Relaxed crystal structures

MgHg4S5 (I-4m2), relaxed in HSE06:
{"group": "I-4m2", "cell": {"a": 4.161, "c": 29.179}, "sites": [["Mg", "2a", 0, 0, 0], ["Hg", "4e", 0, 0, 0.1988], ["Hg", "4e", 0, 0, 0.4037], ["S", "2c", 0, 0.5, 0.25], ["S", "4f", 0, 0.5, 0.0451], ["S", "4f", 0, 0.5, 0.6476]]}

MgCd4S5 (I-4), relaxed in HSE06:
{"group": "I-4", "cell": {"a": 9.231, "c": 5.841}, "sites": [["Mg", "2a", 0, 0, 0], ["Cd", "8g", 0.1007, 0.2981, 0.5005], ["S", "2c", 0, 0.5, 0.25], ["S", "8g", 0.0966, 0.8052, 0.7582]]}

Ca4SnS5 (I4/mmm), relaxed in HSE06:
{"group": "I4/mmm", "cell": {"a": 4.046, "c": 28.689}, "sites": [["Ca", "4e", 0, 0, 0.2007], ["Ca", "4e", 0, 0, 0.3995], ["Sn", "2a", 0, 0, 0], ["S", "2b", 0, 0, 0.5], ["S", "4e", 0, 0, 0.1015], ["S", "4e", 0, 0, 0.2998]]}

HgCd4S5 (R3m), relaxed in HSE06:
{"group": "R3m", "cell": {"a": 4.168, "c": 51.001}, "sites": [["Hg", "3a", 0, 0, 0], ["Cd", "3a", 0, 0, 0.1997], ["Cd", "3a", 0, 0, 0.3999], ["Cd", "3a", 0, 0, 0.5995], ["Cd", "3a", 0, 0, 0.7998], ["S", "3a", 0, 0, 0.0502], ["S", "3a", 0, 0, 0.2497], ["S", "3a", 0, 0, 0.4499], ["S", "3a", 0, 0, 0.6495], ["S", "3a", 0, 0, 0.8498]]}

Ag4TeS5 (I4/m), relaxed in HSE06:
{"group": "I4/m", "cell": {"a": 8.659, "c": 5.233}, "sites": [["Ag", "8h", 0.2063, 0.3976, 0], ["Te", "2a", 0, 0, 0], ["S", "2b", 0, 0, 0.5], ["S", "8h", 0.0743, 0.711, 0]]}

Mg4CdS5 (I-4m2), relaxed in HSE06:
{"group": "I-4m2", "cell": {"a": 4.039, "c": 28.473}, "sites": [["Mg", "4e", 0, 0, 0.2009], ["Mg", "4e", 0, 0, 0.3973], ["Cd", "2a", 0, 0, 0], ["S", "2c", 0, 0.5, 0.25], ["S", "4f", 0, 0.5, 0.0539], ["S", "4f", 0, 0.5, 0.6518]]}

Pb4SnS5 (I4/mmm), relaxed in HSE06:
{"group": "I4/mmm", "cell": {"a": 4.196, "c": 29.667}, "sites": [["Pb", "4e", 0, 0, 0.1999], ["Pb", "4e", 0, 0, 0.401], ["Sn", "2a", 0, 0, 0], ["S", "2b", 0, 0, 0.5], ["S", "4e", 0, 0, 0.0978], ["S", "4e", 0, 0, 0.2995]]}

Mg4CdS5 (R3m), relaxed in HSE06:
{"group": "R3m", "cell": {"a": 4.038, "c": 49.422}, "sites": [["Mg", "3a", 0, 0, 0], ["Mg", "3a", 0, 0, 0.1972], ["Mg", "3a", 0, 0, 0.399], ["Mg", "3a", 0, 0, 0.7981], ["Cd", "3a", 0, 0, 0.5979], ["S", "3a", 0, 0, 0.1476], ["S", "3a", 0, 0, 0.3494], ["S", "3a", 0, 0, 0.5464], ["S", "3a", 0, 0, 0.7485], ["S", "3a", 0, 0, 0.9505]]}
